Relaxed structures from a DFT study of Pt(MeCp)Me3 adsorbed on hydroxylated wurtzite ZnO(10-10), with 3.0 terminal OH, 3.0 bridging OH and 3.0 H2O per nm²

They can include metastable forms and reference structures, such as a clean host or a free molecule. Learned potentials proposed many of the starting structures, and made any amorphous part.

A slab (C9H48O80PtZn64), relaxed in r2SCAN+rVV10 with the first 88 atoms held:
202
Lattice="12.9027 0 0 0 10.3924 0 0 0 35" pbc="T T F"
H 1.854 4.167 5.003
H 8.318 4.17 5.008
H 1.847 9.373 5
H 8.319 9.37 5.009
H 6.069 4.037 5.57
H 12.515 4.037 5.569
H 6.075 9.238 5.571
H 12.517 9.236 5.568
O 1.286 4.003 5.761
O 5.088 4.026 5.765
O 7.744 4.007 5.762
O 11.533 4.026 5.764
O 1.282 9.206 5.76
O 5.092 9.226 5.764
O 7.747 9.205 5.763
O 11.533 9.224 5.76
H 4.942 3.122 6.176
H 11.389 3.121 6.174
H 4.946 8.321 6.171
H 11.388 8.32 6.169
H 1.544 2.453 6.562
H 7.999 2.456 6.565
H 1.546 7.647 6.561
H 8.002 7.651 6.565
O 4.84 1.925 7.349
O 11.291 1.925 7.347
Zn 1.596 5.087 7.326
Zn 8.048 5.091 7.327
O 4.841 7.121 7.347
O 11.292 7.121 7.347
Zn 1.595 10.286 7.326
Zn 8.048 10.287 7.33
Zn 4.858 0.016 7.388
Zn 11.307 0.016 7.384
O 1.598 1.899 7.387
O 8.049 1.902 7.389
Zn 4.857 5.213 7.388
Zn 11.308 5.212 7.388
O 1.599 7.095 7.386
O 8.051 7.097 7.39
Zn 3.285 2.573 8.286
Zn 6.37 2.577 8.334
Zn 9.738 2.574 8.288
Zn 12.822 2.575 8.333
O 3.223 4.545 8.29
O 9.675 4.546 8.292
Zn 3.287 7.769 8.285
Zn 6.372 7.772 8.333
Zn 9.739 7.77 8.288
Zn 12.823 7.772 8.332
O 3.223 9.742 8.289
O 9.676 9.742 8.292
O 0.008 4.541 8.365
O 6.46 4.542 8.366
O 0.007 9.737 8.365
O 6.46 9.737 8.367
O 3.217 1.942 10.145
O 9.669 1.943 10.146
O 3.217 7.139 10.144
O 9.669 7.139 10.147
O 0 1.941 10.18
O 6.451 1.942 10.181
Zn 0.002 5.164 10.217
Zn 3.221 5.161 10.169
Zn 6.453 5.164 10.218
Zn 9.673 5.161 10.171
O 0 7.138 10.18
O 6.451 7.138 10.181
Zn 0.001 10.359 10.217
Zn 3.221 10.357 10.169
Zn 6.452 10.36 10.218
Zn 9.673 10.357 10.171
Zn 1.617 2.58 11.08
Zn 4.825 2.575 11.082
Zn 8.068 2.58 11.08
Zn 11.278 2.576 11.082
O 1.624 4.546 11.136
O 4.824 4.545 11.131
O 8.075 4.546 11.136
O 11.277 4.545 11.132
Zn 1.617 7.777 11.079
Zn 4.826 7.771 11.081
Zn 8.068 7.777 11.08
Zn 11.279 7.772 11.082
O 1.623 9.742 11.136
O 4.824 9.74 11.131
O 8.075 9.743 11.136
O 11.276 9.74 11.132
O 1.596 1.961 12.952
O 4.838 1.959 12.955
O 8.048 1.963 12.951
O 11.297 1.96 12.958
Zn 1.607 5.191 12.99
Zn 4.837 5.183 12.984
Zn 8.059 5.192 12.986
Zn 11.297 5.184 12.985
O 1.595 7.16 12.953
O 4.84 7.155 12.954
O 8.052 7.16 12.952
O 11.299 7.157 12.96
Zn 1.605 10.384 12.991
Zn 4.837 10.38 12.982
Zn 8.059 10.388 12.987
Zn 11.297 10.38 12.985
Zn 0.001 2.579 13.921
Zn 3.214 2.583 13.878
Zn 6.445 2.581 13.909
Zn 9.668 2.586 13.868
O 0.003 4.558 13.934
O 3.219 4.556 13.905
O 6.453 4.558 13.921
O 9.673 4.558 13.899
Zn 0.001 7.775 13.928
Zn 3.215 7.778 13.879
Zn 6.447 7.777 13.908
Zn 9.672 7.781 13.874
O 0.001 9.754 13.937
O 3.22 9.751 13.901
O 6.453 9.754 13.921
O 9.673 9.753 13.899
O 3.207 1.958 15.724
O 9.656 1.962 15.717
Zn 9.748 5.199 15.739
O 3.211 7.153 15.725
O 9.664 7.164 15.725
Zn 3.302 10.387 15.747
Zn 9.748 10.389 15.741
O 6.442 1.963 15.784
O 12.899 1.959 15.799
Zn 3.298 5.189 15.754
Zn 6.379 5.189 15.778
Zn 12.842 5.193 15.793
O 0 7.166 15.812
O 6.447 7.16 15.783
Zn 6.378 10.383 15.778
Zn 12.834 10.377 15.8
Zn 8.064 2.513 16.743
Zn 4.811 2.629 16.699
Zn 11.264 2.638 16.681
O 1.618 4.507 16.698
O 4.836 4.537 16.728
O 8.07 4.519 16.686
O 11.28 4.545 16.724
Zn 8.066 7.708 16.748
Zn 4.817 7.826 16.697
Zn 11.269 7.831 16.716
O 1.627 9.706 16.686
O 4.835 9.735 16.729
O 8.068 9.714 16.689
O 11.27 9.742 16.742
Zn 1.621 2.502 16.775
Zn 1.63 7.704 16.787
H 1.679 5.059 17.524
H 8.108 5.066 17.513
H 1.685 10.253 17.516
H 8.107 10.278 17.507
H 4.743 0.541 17.911
H 11.157 0.559 17.91
H 4.767 5.737 17.907
H 11.152 5.713 17.883
O 1.957 1.416 18.326
O 4.598 1.444 18.322
O 8.354 1.434 18.319
O 11.002 1.467 18.309
O 1.986 6.59 18.32
O 4.619 6.64 18.318
O 8.363 6.633 18.324
O 10.991 6.611 18.309
H 3.612 1.453 18.514
H 10.018 1.478 18.491
H 3.63 6.641 18.5
H 9.999 6.625 18.473
H 12.873 9.732 18.914
H 7.737 1.566 19.045
H 1.398 1.539 19.099
H 1.477 6.816 19.103
H 7.813 6.831 19.087
H 9.663 9.267 19.234
H 12.706 8.029 19.402
C 0.125 9.021 19.728
H 1.183 9.011 19.999
C 9.75 9.274 20.311
H 12.518 1.526 20.457
H 9.526 1.038 20.811
H 10.104 7.112 20.809
C 9.676 0.022 21.144
H 1.067 0.723 21.133
C 9.995 8.132 21.145
C 0.003 0.916 21.277
Pt 11.825 9.553 21.31
H 12.773 1.447 22.222
H 1.398 9.204 22.241
H 0.43 7.729 22.436
C 10.057 8.576 22.495
C 0.417 8.818 22.516
C 9.877 9.991 22.498
H 9.855 0.229 23.374
H 10.847 6.83 23.452
H 0.204 9.105 23.548
C 10.256 7.714 23.694
H 9.292 7.376 24.082
H 10.763 8.256 24.493

A slab (C9H48O80PtZn64), relaxed in r2SCAN+rVV10 with the first 88 atoms held:
202
Lattice="12.9027 0 0 0 10.3924 0 0 0 35" pbc="T T F"
H 1.854 4.167 5.003
H 8.318 4.17 5.008
H 1.847 9.373 5
H 8.319 9.37 5.009
H 6.069 4.037 5.57
H 12.515 4.037 5.569
H 6.075 9.238 5.571
H 12.517 9.236 5.568
O 1.286 4.003 5.761
O 5.088 4.026 5.765
O 7.744 4.007 5.762
O 11.533 4.026 5.764
O 1.282 9.206 5.76
O 5.092 9.226 5.764
O 7.747 9.205 5.763
O 11.533 9.224 5.76
H 4.942 3.122 6.176
H 11.389 3.121 6.174
H 4.946 8.321 6.171
H 11.388 8.32 6.169
H 1.544 2.453 6.562
H 7.999 2.456 6.565
H 1.546 7.647 6.561
H 8.002 7.651 6.565
O 4.84 1.925 7.349
O 11.291 1.925 7.347
Zn 1.596 5.087 7.326
Zn 8.048 5.091 7.327
O 4.841 7.121 7.347
O 11.292 7.121 7.347
Zn 1.595 10.286 7.326
Zn 8.048 10.287 7.33
Zn 4.858 0.016 7.388
Zn 11.307 0.016 7.384
O 1.598 1.899 7.387
O 8.049 1.902 7.389
Zn 4.857 5.213 7.388
Zn 11.308 5.212 7.388
O 1.599 7.095 7.386
O 8.051 7.097 7.39
Zn 3.285 2.573 8.286
Zn 6.37 2.577 8.334
Zn 9.738 2.574 8.288
Zn 12.822 2.575 8.333
O 3.223 4.545 8.29
O 9.675 4.546 8.292
Zn 3.287 7.769 8.285
Zn 6.372 7.772 8.333
Zn 9.739 7.77 8.288
Zn 12.823 7.772 8.332
O 3.223 9.742 8.289
O 9.676 9.742 8.292
O 0.008 4.541 8.365
O 6.46 4.542 8.366
O 0.007 9.737 8.365
O 6.46 9.737 8.367
O 3.217 1.942 10.145
O 9.669 1.943 10.146
O 3.217 7.139 10.144
O 9.669 7.139 10.147
O 0 1.941 10.18
O 6.451 1.942 10.181
Zn 0.002 5.164 10.217
Zn 3.221 5.161 10.169
Zn 6.453 5.164 10.218
Zn 9.673 5.161 10.171
O 0 7.138 10.18
O 6.451 7.138 10.181
Zn 0.001 10.359 10.217
Zn 3.221 10.357 10.169
Zn 6.452 10.36 10.218
Zn 9.673 10.357 10.171
Zn 1.617 2.58 11.08
Zn 4.825 2.575 11.082
Zn 8.068 2.58 11.08
Zn 11.278 2.576 11.082
O 1.624 4.546 11.136
O 4.824 4.545 11.131
O 8.075 4.546 11.136
O 11.277 4.545 11.132
Zn 1.617 7.777 11.079
Zn 4.826 7.771 11.081
Zn 8.068 7.777 11.08
Zn 11.279 7.772 11.082
O 1.623 9.742 11.136
O 4.824 9.74 11.131
O 8.075 9.743 11.136
O 11.276 9.74 11.132
O 1.597 1.963 12.951
O 4.845 1.96 12.957
O 8.048 1.962 12.952
O 11.29 1.96 12.955
Zn 1.608 5.193 12.986
Zn 4.845 5.185 12.984
Zn 8.059 5.191 12.99
Zn 11.288 5.184 12.984
O 1.601 7.161 12.952
O 4.847 7.157 12.959
O 8.045 7.16 12.954
O 11.291 7.156 12.955
Zn 1.608 10.387 12.987
Zn 4.845 10.379 12.984
Zn 8.056 10.384 12.991
Zn 11.288 10.38 12.983
Zn 3.217 2.586 13.868
Zn 6.452 2.581 13.919
Zn 9.666 2.584 13.878
Zn 12.897 2.582 13.909
O 0.002 4.558 13.921
O 3.222 4.559 13.899
O 6.454 4.56 13.934
O 9.671 4.556 13.905
Zn 3.221 7.781 13.876
Zn 6.45 7.775 13.93
Zn 9.666 7.779 13.879
Zn 12.899 7.778 13.908
O 0.001 9.755 13.921
O 3.222 9.753 13.898
O 6.452 9.754 13.935
O 9.671 9.751 13.902
O 3.206 1.961 15.716
O 9.66 1.959 15.723
Zn 3.298 5.201 15.739
O 3.214 7.165 15.728
O 9.661 7.154 15.725
Zn 3.298 10.388 15.74
Zn 9.751 10.387 15.749
O 6.449 1.96 15.795
O 12.894 1.964 15.785
Zn 6.39 5.195 15.793
Zn 9.749 5.191 15.754
Zn 12.83 5.19 15.778
O 6.449 7.168 15.814
O 12.899 7.161 15.783
Zn 6.385 10.377 15.798
Zn 12.827 10.384 15.777
Zn 1.614 2.513 16.741
Zn 4.816 2.639 16.678
Zn 11.263 2.63 16.7
O 1.619 4.52 16.687
O 4.829 4.545 16.724
O 8.069 4.51 16.697
O 11.287 4.537 16.728
Zn 1.616 7.708 16.75
Zn 4.817 7.833 16.725
Zn 11.268 7.827 16.697
O 1.615 9.715 16.684
O 4.821 9.744 16.741
O 8.076 9.707 16.689
O 11.285 9.736 16.73
Zn 8.073 2.504 16.772
Zn 8.081 7.705 16.788
H 1.657 5.067 17.514
H 8.13 5.061 17.524
H 1.654 10.273 17.505
H 8.132 10.257 17.517
H 11.193 0.542 17.913
H 4.712 0.557 17.902
H 4.697 5.712 17.888
H 11.218 5.739 17.909
O 1.915 1.435 18.317
O 8.406 1.416 18.32
O 11.046 1.446 18.322
O 4.554 1.464 18.303
O 1.906 6.639 18.33
O 4.534 6.61 18.313
O 8.438 6.592 18.32
O 11.069 6.641 18.318
H 3.565 1.476 18.471
H 10.06 1.454 18.512
H 3.542 6.624 18.475
H 10.08 6.643 18.501
H 6.33 9.661 18.939
H 7.845 1.54 19.092
H 1.336 1.597 19.067
H 1.335 6.821 19.082
H 7.929 6.82 19.104
H 6.265 7.985 19.527
H 3.052 9.826 19.642
C 6.579 9.002 19.774
H 7.656 9.038 19.952
H 6.086 1.523 20.424
H 3.477 2.023 20.675
H 3.612 7.375 20.652
C 3.307 9.601 20.667
H 7.602 0.787 21.04
C 6.543 0.962 21.243
C 3.586 8.3 21.207
Pt 5.508 9.586 21.433
C 3.146 1.624 21.633
C 3.392 0.156 21.725
H 2.079 1.839 21.739
H 6.46 1.531 22.171
H 8.052 9.371 22.2
H 3.67 2.158 22.426
H 7.208 7.819 22.377
C 7.121 8.899 22.514
C 3.851 8.451 22.587
C 3.745 9.84 22.915
H 4.114 7.659 23.271
H 6.953 9.118 23.57
H 3.864 10.278 23.894

A slab (C9H48O80PtZn64), relaxed in r2SCAN+rVV10 with the first 88 atoms held:
202
Lattice="12.9027 0 0 0 10.3924 0 0 0 35" pbc="T T F"
H 1.854 4.167 5.003
H 8.318 4.17 5.008
H 1.847 9.373 5
H 8.319 9.37 5.009
H 6.069 4.037 5.57
H 12.515 4.037 5.569
H 6.075 9.238 5.571
H 12.517 9.236 5.568
O 1.286 4.003 5.761
O 5.088 4.026 5.765
O 7.744 4.007 5.762
O 11.533 4.026 5.764
O 1.282 9.206 5.76
O 5.092 9.226 5.764
O 7.747 9.205 5.763
O 11.533 9.224 5.76
H 4.942 3.122 6.176
H 11.389 3.121 6.174
H 4.946 8.321 6.171
H 11.388 8.32 6.169
H 1.544 2.453 6.562
H 7.999 2.456 6.565
H 1.546 7.647 6.561
H 8.002 7.651 6.565
O 4.84 1.925 7.349
O 11.291 1.925 7.347
Zn 1.596 5.087 7.326
Zn 8.048 5.091 7.327
O 4.841 7.121 7.347
O 11.292 7.121 7.347
Zn 1.595 10.286 7.326
Zn 8.048 10.287 7.33
Zn 4.858 0.016 7.388
Zn 11.307 0.016 7.384
O 1.598 1.899 7.387
O 8.049 1.902 7.389
Zn 4.857 5.213 7.388
Zn 11.308 5.212 7.388
O 1.599 7.095 7.386
O 8.051 7.097 7.39
Zn 3.285 2.573 8.286
Zn 6.37 2.577 8.334
Zn 9.738 2.574 8.288
Zn 12.822 2.575 8.333
O 3.223 4.545 8.29
O 9.675 4.546 8.292
Zn 3.287 7.769 8.285
Zn 6.372 7.772 8.333
Zn 9.739 7.77 8.288
Zn 12.823 7.772 8.332
O 3.223 9.742 8.289
O 9.676 9.742 8.292
O 0.008 4.541 8.365
O 6.46 4.542 8.366
O 0.007 9.737 8.365
O 6.46 9.737 8.367
O 3.217 1.942 10.145
O 9.669 1.943 10.146
O 3.217 7.139 10.144
O 9.669 7.139 10.147
O 0 1.941 10.18
O 6.451 1.942 10.181
Zn 0.002 5.164 10.217
Zn 3.221 5.161 10.169
Zn 6.453 5.164 10.218
Zn 9.673 5.161 10.171
O 0 7.138 10.18
O 6.451 7.138 10.181
Zn 0.001 10.359 10.217
Zn 3.221 10.357 10.169
Zn 6.452 10.36 10.218
Zn 9.673 10.357 10.171
Zn 1.617 2.58 11.08
Zn 4.825 2.575 11.082
Zn 8.068 2.58 11.08
Zn 11.278 2.576 11.082
O 1.624 4.546 11.136
O 4.824 4.545 11.131
O 8.075 4.546 11.136
O 11.277 4.545 11.132
Zn 1.617 7.777 11.079
Zn 4.826 7.771 11.081
Zn 8.068 7.777 11.08
Zn 11.279 7.772 11.082
O 1.623 9.742 11.136
O 4.824 9.74 11.131
O 8.075 9.743 11.136
O 11.276 9.74 11.132
O 1.598 1.962 12.95
O 4.846 1.959 12.957
O 8.049 1.961 12.952
O 11.293 1.959 12.955
Zn 1.607 5.192 12.986
Zn 4.845 5.184 12.983
Zn 8.059 5.191 12.989
Zn 11.289 5.184 12.984
O 1.598 7.16 12.951
O 4.847 7.157 12.958
O 8.047 7.16 12.954
O 11.29 7.156 12.956
Zn 1.606 10.387 12.987
Zn 4.846 10.378 12.985
Zn 8.057 10.384 12.992
Zn 11.288 10.379 12.984
Zn 3.218 2.584 13.87
Zn 6.452 2.578 13.921
Zn 9.668 2.583 13.876
Zn 12.899 2.58 13.911
O 0.002 4.557 13.922
O 3.221 4.556 13.897
O 6.454 4.556 13.93
O 9.672 4.556 13.903
Zn 3.219 7.78 13.872
Zn 6.452 7.776 13.926
Zn 9.665 7.779 13.881
Zn 12.897 7.777 13.909
O 0.001 9.754 13.923
O 3.221 9.752 13.896
O 6.453 9.755 13.938
O 9.671 9.752 13.905
O 3.207 1.961 15.719
O 9.665 1.958 15.721
Zn 3.295 5.192 15.738
O 3.209 7.157 15.721
O 9.658 7.156 15.728
Zn 3.294 10.389 15.738
O 6.452 1.958 15.8
O 12.9 1.961 15.786
Zn 6.39 5.192 15.789
Zn 9.75 5.191 15.751
Zn 12.831 5.188 15.778
O 6.449 7.165 15.807
O 12.895 7.159 15.784
Zn 6.383 10.376 15.803
Zn 9.753 10.388 15.753
Zn 12.83 10.381 15.781
Zn 4.817 2.633 16.686
Zn 11.269 2.631 16.697
O 1.618 4.514 16.687
O 4.829 4.54 16.721
O 8.069 4.515 16.69
O 11.287 4.539 16.727
Zn 1.614 7.703 16.747
Zn 4.812 7.828 16.704
Zn 11.265 7.826 16.701
O 1.617 9.71 16.69
O 4.815 9.738 16.735
O 8.077 9.708 16.696
O 11.287 9.734 16.733
Zn 1.616 2.508 16.751
Zn 8.079 2.512 16.765
Zn 8.077 7.7 16.789
H 1.657 5.069 17.511
H 8.131 5.073 17.515
H 8.128 10.239 17.53
H 1.662 10.269 17.511
H 4.712 0.549 17.902
H 11.206 0.547 17.916
H 4.703 5.706 17.869
H 11.206 5.736 17.909
O 1.926 1.425 18.321
O 4.557 1.454 18.311
O 8.439 1.459 18.331
O 11.066 1.452 18.322
O 1.899 6.625 18.323
O 4.552 6.605 18.299
O 8.417 6.578 18.32
O 11.055 6.638 18.321
H 3.567 1.465 18.481
H 10.079 1.47 18.512
H 3.569 6.621 18.484
H 10.068 6.637 18.507
H 6.378 8.518 18.872
H 1.348 1.569 19.075
H 7.9 1.616 19.111
H 1.311 6.809 19.061
H 7.881 6.754 19.099
H 3.267 9.143 19.246
H 6.396 10.239 19.317
C 6.63 9.231 19.663
H 7.696 9.163 19.889
C 3.368 9.131 20.322
H 6.148 6.425 20.473
H 3.77 0.892 20.813
H 3.109 6.978 20.825
C 3.649 10.267 21.15
H 7.572 7.196 21.24
C 3.283 7.99 21.154
C 6.495 7.03 21.314
Pt 5.452 8.806 21.291
H 7.962 9.225 22.096
H 6.294 6.502 22.248
H 6.949 0.259 22.39
C 6.984 9.561 22.437
C 3.512 8.41 22.505
C 3.722 9.82 22.501
H 4.566 1.155 23.445
H 3.493 7.78 23.382
H 6.84 9.236 23.47
C 3.958 0.286 23.696
H 3.007 0.648 24.096
H 4.462 10.125 24.488

A slab (C9H48O80PtZn64), relaxed in r2SCAN+rVV10 with the first 88 atoms held:
202
Lattice="12.9027 0 0 0 10.3924 0 0 0 35" pbc="T T F"
H 1.854 4.167 5.003
H 8.318 4.17 5.008
H 1.847 9.373 5
H 8.319 9.37 5.009
H 6.069 4.037 5.57
H 12.515 4.037 5.569
H 6.075 9.238 5.571
H 12.517 9.236 5.568
O 1.286 4.003 5.761
O 5.088 4.026 5.765
O 7.744 4.007 5.762
O 11.533 4.026 5.764
O 1.282 9.206 5.76
O 5.092 9.226 5.764
O 7.747 9.205 5.763
O 11.533 9.224 5.76
H 4.942 3.122 6.176
H 11.389 3.121 6.174
H 4.946 8.321 6.171
H 11.388 8.32 6.169
H 1.544 2.453 6.562
H 7.999 2.456 6.565
H 1.546 7.647 6.561
H 8.002 7.651 6.565
O 4.84 1.925 7.349
O 11.291 1.925 7.347
Zn 1.596 5.087 7.326
Zn 8.048 5.091 7.327
O 4.841 7.121 7.347
O 11.292 7.121 7.347
Zn 1.595 10.286 7.326
Zn 8.048 10.287 7.33
Zn 4.858 0.016 7.388
Zn 11.307 0.016 7.384
O 1.598 1.899 7.387
O 8.049 1.902 7.389
Zn 4.857 5.213 7.388
Zn 11.308 5.212 7.388
O 1.599 7.095 7.386
O 8.051 7.097 7.39
Zn 3.285 2.573 8.286
Zn 6.37 2.577 8.334
Zn 9.738 2.574 8.288
Zn 12.822 2.575 8.333
O 3.223 4.545 8.29
O 9.675 4.546 8.292
Zn 3.287 7.769 8.285
Zn 6.372 7.772 8.333
Zn 9.739 7.77 8.288
Zn 12.823 7.772 8.332
O 3.223 9.742 8.289
O 9.676 9.742 8.292
O 0.008 4.541 8.365
O 6.46 4.542 8.366
O 0.007 9.737 8.365
O 6.46 9.737 8.367
O 3.217 1.942 10.145
O 9.669 1.943 10.146
O 3.217 7.139 10.144
O 9.669 7.139 10.147
O 0 1.941 10.18
O 6.451 1.942 10.181
Zn 0.002 5.164 10.217
Zn 3.221 5.161 10.169
Zn 6.453 5.164 10.218
Zn 9.673 5.161 10.171
O 0 7.138 10.18
O 6.451 7.138 10.181
Zn 0.001 10.359 10.217
Zn 3.221 10.357 10.169
Zn 6.452 10.36 10.218
Zn 9.673 10.357 10.171
Zn 1.617 2.58 11.08
Zn 4.825 2.575 11.082
Zn 8.068 2.58 11.08
Zn 11.278 2.576 11.082
O 1.624 4.546 11.136
O 4.824 4.545 11.131
O 8.075 4.546 11.136
O 11.277 4.545 11.132
Zn 1.617 7.777 11.079
Zn 4.826 7.771 11.081
Zn 8.068 7.777 11.08
Zn 11.279 7.772 11.082
O 1.623 9.742 11.136
O 4.824 9.74 11.131
O 8.075 9.743 11.136
O 11.276 9.74 11.132
O 1.599 1.964 12.953
O 4.845 1.96 12.958
O 8.048 1.963 12.953
O 11.293 1.959 12.956
Zn 1.609 5.19 12.988
Zn 4.841 5.185 12.983
Zn 8.059 5.189 12.989
Zn 11.294 5.184 12.983
O 1.598 7.159 12.95
O 4.844 7.157 12.957
O 8.049 7.159 12.952
O 11.294 7.156 12.955
Zn 1.606 10.387 12.987
Zn 4.844 10.379 12.984
Zn 8.061 10.387 12.989
Zn 11.29 10.379 12.985
Zn 3.219 2.583 13.876
Zn 6.45 2.58 13.921
Zn 9.667 2.581 13.879
Zn 12.899 2.579 13.914
O 0.004 4.557 13.926
O 3.222 4.556 13.903
O 6.451 4.558 13.928
O 9.674 4.554 13.897
Zn 3.216 7.78 13.873
Zn 6.451 7.777 13.918
Zn 9.669 7.781 13.874
Zn 12.9 7.777 13.913
O 0.002 9.754 13.926
O 3.221 9.753 13.898
O 6.456 9.755 13.93
O 9.672 9.754 13.907
Zn 3.297 0.002 15.74
O 3.214 1.967 15.727
O 9.658 1.957 15.726
Zn 3.298 5.189 15.747
Zn 9.756 5.19 15.742
O 3.207 7.153 15.719
O 9.665 7.156 15.719
O 6.45 1.97 15.801
O 12.898 1.964 15.791
Zn 6.384 5.185 15.786
Zn 12.835 5.185 15.784
O 6.447 7.159 15.796
O 12.899 7.157 15.788
Zn 6.393 10.391 15.788
Zn 9.749 10.387 15.756
Zn 12.832 10.384 15.785
Zn 4.821 2.63 16.715
Zn 11.263 2.628 16.699
O 1.62 4.514 16.697
O 4.829 4.546 16.744
O 8.074 4.514 16.678
O 11.286 4.537 16.73
Zn 4.813 7.836 16.687
Zn 11.269 7.828 16.697
O 1.621 9.71 16.685
O 4.833 9.74 16.716
O 8.069 9.708 16.706
O 11.285 9.736 16.734
Zn 1.619 2.506 16.759
Zn 8.075 2.512 16.781
Zn 1.618 7.705 16.753
Zn 8.076 7.702 16.763
H 1.663 5.07 17.52
H 8.144 5.089 17.492
H 1.667 10.267 17.509
H 8.117 10.257 17.534
H 4.729 0.51 17.878
H 11.187 0.547 17.922
H 11.204 5.736 17.902
H 4.688 5.772 17.903
O 1.913 1.413 18.322
O 4.579 1.409 18.305
O 8.394 1.425 18.335
O 11.034 1.451 18.326
O 1.914 6.628 18.328
O 8.413 6.575 18.289
O 11.052 6.637 18.317
O 4.544 6.673 18.316
H 3.599 1.419 18.497
H 10.045 1.458 18.509
H 10.063 6.64 18.489
H 3.557 6.687 18.503
H 6.278 4.632 18.784
H 1.324 1.566 19.065
H 7.87 1.654 19.11
H 7.885 6.734 19.078
H 1.343 6.8 19.082
H 3.749 4.019 19.265
C 6.427 4.206 19.764
H 8.657 4.274 20.043
C 3.931 3.709 20.295
H 6.656 7.721 20.345
H 3.514 2.71 20.428
C 7.685 4.004 20.428
C 5.391 3.708 20.6
H 3.382 4.39 20.95
H 8.26 7.26 21.019
H 4.218 6.684 21.105
C 7.189 7.342 21.223
C 7.418 3.389 21.673
Pt 6.437 5.492 21.733
C 6.001 3.218 21.795
H 7.057 8.062 22.031
C 4.701 6.535 22.073
H 8.154 3.112 22.413
H 4.878 7.505 22.536
H 5.485 2.748 22.619
H 4.062 5.939 22.728
C 6.989 6.005 23.647
H 8.07 6.154 23.682
H 6.494 6.918 23.977
H 6.71 5.188 24.315
